Relaxed crystal structures

SnS2 (P63mc), relaxed in optB86b-vdW:
{"group": "P6_3mc", "cell": {"a": 3.681, "c": 11.812}, "sites": [["Sn", "2b", "1/3", "2/3", 0], ["S", "2a", 0, 0, 0.1256], ["S", "2b", "1/3", "2/3", 0.3746]]}

GeS2 (P63mc), relaxed in optB86b-vdW:
{"group": "P6_3mc", "cell": {"a": 3.429, "c": 11.688}, "sites": [["Ge", "2b", "1/3", "2/3", 0], ["S", "2a", 0, 0, 0.1198], ["S", "2b", "1/3", "2/3", 0.3804]]}

PbI2 (P63mc), relaxed in optB86b-vdW:
{"group": "P6_3mc", "cell": {"a": 4.553, "c": 14.125}, "sites": [["Pb", "2b", "1/3", "2/3", 0], ["I", "2a", 0, 0, 0.1347], ["I", "2b", "1/3", "2/3", 0.3653]]}

PbSe2 (P63mc), relaxed in optB86b-vdW:
{"group": "P6_3mc", "cell": {"a": 4.095, "c": 11.002}, "sites": [["Pb", "2b", "1/3", "2/3", 0], ["Se", "2a", 0, 0, 0.1607], ["Se", "2b", "1/3", "2/3", 0.3457]]}

PbS2 (P63mc), relaxed in optB86b-vdW:
{"group": "P6_3mc", "cell": {"a": 3.879, "c": 10.916}, "sites": [["Pb", "2b", "1/3", "2/3", 0], ["S", "2a", 0, 0, 0.1446], ["S", "2b", "1/3", "2/3", 0.358]]}
